Relaxed structures from a DFT study of CH2 adsorbed on Rh(111)

They can include metastable forms and reference structures, such as a clean host or a free molecule. Learned potentials proposed many of the starting structures, and made any amorphous part.

A slab (CH2Rh64), relaxed in rev-vdW-DF2 with the first 32 atoms held:
67
Lattice="10.7803 0 0 -5.3901 9.336 0 0 0 22.5" pbc="T T F"
Rh 0 1.556 6
Rh 2.695 1.556 6
Rh 5.39 1.556 6
Rh 8.085 1.556 6
Rh -1.347 3.89 6
Rh 1.347 3.89 6
Rh 4.043 3.89 6
Rh 6.738 3.89 6
Rh -2.695 6.224 6
Rh 0 6.224 6
Rh 2.695 6.224 6
Rh 5.39 6.224 6
Rh -4.043 8.558 6
Rh -1.348 8.558 6
Rh 1.348 8.558 6
Rh 4.043 8.558 6
Rh 1.347 0.778 8.2
Rh 4.043 0.778 8.2
Rh 6.738 0.778 8.2
Rh 9.433 0.778 8.2
Rh 0 3.112 8.2
Rh 2.695 3.112 8.2
Rh 5.39 3.112 8.2
Rh 8.085 3.112 8.2
Rh -1.347 5.446 8.2
Rh 1.347 5.446 8.2
Rh 4.043 5.446 8.2
Rh 6.738 5.446 8.2
Rh -2.695 7.78 8.2
Rh 0 7.78 8.2
Rh 2.695 7.78 8.2
Rh 5.39 7.78 8.2
Rh 5.394 0.009 10.349
Rh 8.074 0.005 10.366
Rh 10.775 0 10.369
Rh 1.35 2.332 10.36
Rh 4.04 2.329 10.366
Rh 6.734 2.327 10.373
Rh 9.425 2.335 10.36
Rh -0.006 4.677 10.361
Rh 2.689 4.671 10.372
Rh 5.384 4.667 10.366
Rh 8.076 4.673 10.365
Rh -1.35 7.017 10.388
Rh 1.337 7.011 10.365
Rh 4.034 7.005 10.364
Rh 6.732 7.005 10.365
Rh -2.687 9.332 10.384
Rh -0.01 1.56 12.527
Rh 2.65 1.582 12.526
Rh 8.107 1.575 12.526
Rh -1.354 3.892 12.526
Rh 1.339 3.895 12.528
Rh 4.039 3.893 12.536
Rh 6.723 3.891 12.535
Rh -2.713 6.218 12.531
Rh -0.006 6.189 12.526
Rh 2.687 6.231 12.538
Rh 5.38 6.227 12.53
Rh -4.063 8.556 12.531
Rh 4.03 8.561 12.537
Rh 5.38 1.595 12.627
Rh 1.374 8.543 12.624
Rh -1.365 8.557 12.592
C 5.47 0.051 13.922
H -0.945 8.818 14.293
H 5.883 0.275 14.921

A slab (CH2Rh64), relaxed in rev-vdW-DF2 with the first 32 atoms held:
67
Lattice="10.7803 0 0 -5.3901 9.336 0 0 0 22.5" pbc="T T F"
Rh 0 1.556 6
Rh 2.695 1.556 6
Rh 5.39 1.556 6
Rh 8.085 1.556 6
Rh -1.347 3.89 6
Rh 1.347 3.89 6
Rh 4.043 3.89 6
Rh 6.738 3.89 6
Rh -2.695 6.224 6
Rh 0 6.224 6
Rh 2.695 6.224 6
Rh 5.39 6.224 6
Rh -4.043 8.558 6
Rh -1.348 8.558 6
Rh 1.348 8.558 6
Rh 4.043 8.558 6
Rh 1.347 0.778 8.2
Rh 4.043 0.778 8.2
Rh 6.738 0.778 8.2
Rh 9.433 0.778 8.2
Rh 0 3.112 8.2
Rh 2.695 3.112 8.2
Rh 5.39 3.112 8.2
Rh 8.085 3.112 8.2
Rh -1.347 5.446 8.2
Rh 1.347 5.446 8.2
Rh 4.043 5.446 8.2
Rh 6.738 5.446 8.2
Rh -2.695 7.78 8.2
Rh 0 7.78 8.2
Rh 2.695 7.78 8.2
Rh 5.39 7.78 8.2
Rh 2.687 0 10.365
Rh 5.384 0.004 10.368
Rh 8.078 0 10.366
Rh 10.775 0 10.365
Rh 1.339 2.339 10.363
Rh 4.038 2.341 10.365
Rh 6.732 2.331 10.356
Rh 9.422 2.339 10.366
Rh -0.01 4.675 10.366
Rh 2.693 4.672 10.365
Rh 5.396 4.664 10.369
Rh 8.076 4.673 10.37
Rh -4.036 6.999 10.368
Rh -1.348 7.008 10.356
Rh 1.344 7.008 10.366
Rh 4.054 6.995 10.4
Rh -0.015 1.563 12.529
Rh 2.689 1.56 12.526
Rh 5.383 1.576 12.527
Rh 8.062 1.582 12.53
Rh -1.323 3.876 12.534
Rh 1.334 3.9 12.529
Rh 3.993 3.879 12.532
Rh -0.034 6.231 12.53
Rh 2.661 6.234 12.532
Rh -4.058 8.607 12.532
Rh -1.369 8.554 12.527
Rh 1.329 8.569 12.534
Rh 4.017 8.583 12.532
Rh 6.722 3.896 12.624
Rh -2.708 6.235 12.624
Rh 5.336 6.255 12.599
C 6.795 5.414 13.958
H 5.806 5.989 14.328
H 7.231 5.163 14.94

A slab (CH2Rh64), relaxed in rev-vdW-DF2 with the first 32 atoms held:
67
Lattice="10.7803 0 0 -5.3901 9.336 0 0 0 22.5" pbc="T T F"
Rh 0 1.556 6
Rh 2.695 1.556 6
Rh 5.39 1.556 6
Rh 8.085 1.556 6
Rh -1.347 3.89 6
Rh 1.347 3.89 6
Rh 4.043 3.89 6
Rh 6.738 3.89 6
Rh -2.695 6.224 6
Rh 0 6.224 6
Rh 2.695 6.224 6
Rh 5.39 6.224 6
Rh -4.043 8.558 6
Rh -1.348 8.558 6
Rh 1.348 8.558 6
Rh 4.043 8.558 6
Rh 1.347 0.778 8.2
Rh 4.043 0.778 8.2
Rh 6.738 0.778 8.2
Rh 9.433 0.778 8.2
Rh 0 3.112 8.2
Rh 2.695 3.112 8.2
Rh 5.39 3.112 8.2
Rh 8.085 3.112 8.2
Rh -1.347 5.446 8.2
Rh 1.347 5.446 8.2
Rh 4.043 5.446 8.2
Rh 6.738 5.446 8.2
Rh -2.695 7.78 8.2
Rh 0 7.78 8.2
Rh 2.695 7.78 8.2
Rh 5.39 7.78 8.2
Rh 5.375 0.009 10.35
Rh 2.699 0.005 10.367
Rh 10.775 0.001 10.37
Rh 1.347 2.334 10.36
Rh 4.04 2.328 10.367
Rh 6.731 2.328 10.372
Rh 9.423 2.334 10.361
Rh -0.005 4.676 10.361
Rh 2.692 4.672 10.37
Rh 5.388 4.667 10.365
Rh 8.078 4.672 10.367
Rh -4.043 7.005 10.365
Rh -1.345 7.011 10.372
Rh 1.343 7.017 10.38
Rh 4.038 7.005 10.364
Rh 2.68 9.332 10.38
Rh -0.007 1.56 12.528
Rh 2.655 1.579 12.524
Rh 8.113 1.576 12.526
Rh -1.354 3.894 12.525
Rh 1.341 3.894 12.528
Rh 4.043 3.89 12.536
Rh 6.728 3.893 12.536
Rh -2.703 6.231 12.536
Rh -0.004 6.191 12.526
Rh 2.699 6.216 12.532
Rh 5.385 6.227 12.53
Rh -4.042 8.558 12.536
Rh 4.051 8.559 12.532
Rh 5.38 1.594 12.627
Rh -1.386 8.548 12.628
Rh 1.359 8.551 12.593
C 5.312 0.045 13.92
H 0.936 8.796 14.293
H 4.907 0.279 14.92

A slab (CH2Rh64), relaxed in rev-vdW-DF2 with the first 32 atoms held:
67
Lattice="10.7803 0 0 -5.3901 9.336 0 0 0 22.5" pbc="T T F"
Rh 0 1.556 6
Rh 2.695 1.556 6
Rh 5.39 1.556 6
Rh 8.085 1.556 6
Rh -1.347 3.89 6
Rh 1.347 3.89 6
Rh 4.043 3.89 6
Rh 6.738 3.89 6
Rh -2.695 6.224 6
Rh 0 6.224 6
Rh 2.695 6.224 6
Rh 5.39 6.224 6
Rh -4.043 8.558 6
Rh -1.348 8.558 6
Rh 1.348 8.558 6
Rh 4.043 8.558 6
Rh 1.347 0.778 8.2
Rh 4.043 0.778 8.2
Rh 6.738 0.778 8.2
Rh 9.433 0.778 8.2
Rh 0 3.112 8.2
Rh 2.695 3.112 8.2
Rh 5.39 3.112 8.2
Rh 8.085 3.112 8.2
Rh -1.347 5.446 8.2
Rh 1.347 5.446 8.2
Rh 4.043 5.446 8.2
Rh 6.738 5.446 8.2
Rh -2.695 7.78 8.2
Rh 0 7.78 8.2
Rh 2.695 7.78 8.2
Rh 5.39 7.78 8.2
Rh 4.046 7.011 10.349
Rh 2.687 0.001 10.36
Rh 1.338 2.339 10.365
Rh 4.037 2.343 10.361
Rh 6.732 2.337 10.372
Rh 9.426 2.333 10.366
Rh -0.006 4.67 10.365
Rh 2.693 4.683 10.388
Rh 5.38 4.677 10.365
Rh 8.076 4.671 10.364
Rh -1.353 7.002 10.369
Rh 1.356 6.998 10.383
Rh 6.726 7.006 10.366
Rh 0.002 9.334 10.36
Rh 2.692 9.331 10.366
Rh 5.386 9.329 10.373
Rh -0.014 1.557 12.535
Rh 2.688 1.558 12.526
Rh 5.382 1.561 12.528
Rh 8.081 1.559 12.536
Rh -1.358 3.893 12.53
Rh 1.329 3.884 12.531
Rh 4.037 3.855 12.526
Rh 6.729 3.897 12.538
Rh -2.708 6.227 12.537
Rh -0.021 6.222 12.531
Rh -4.021 8.577 12.526
Rh -1.358 8.562 12.527
Rh 1.302 8.584 12.526
Rh 2.677 6.223 12.591
Rh 5.416 6.209 12.624
Rh 4.032 8.596 12.627
C 4.121 7.052 13.921
H 3.096 6.485 14.293
H 4.534 7.274 14.922
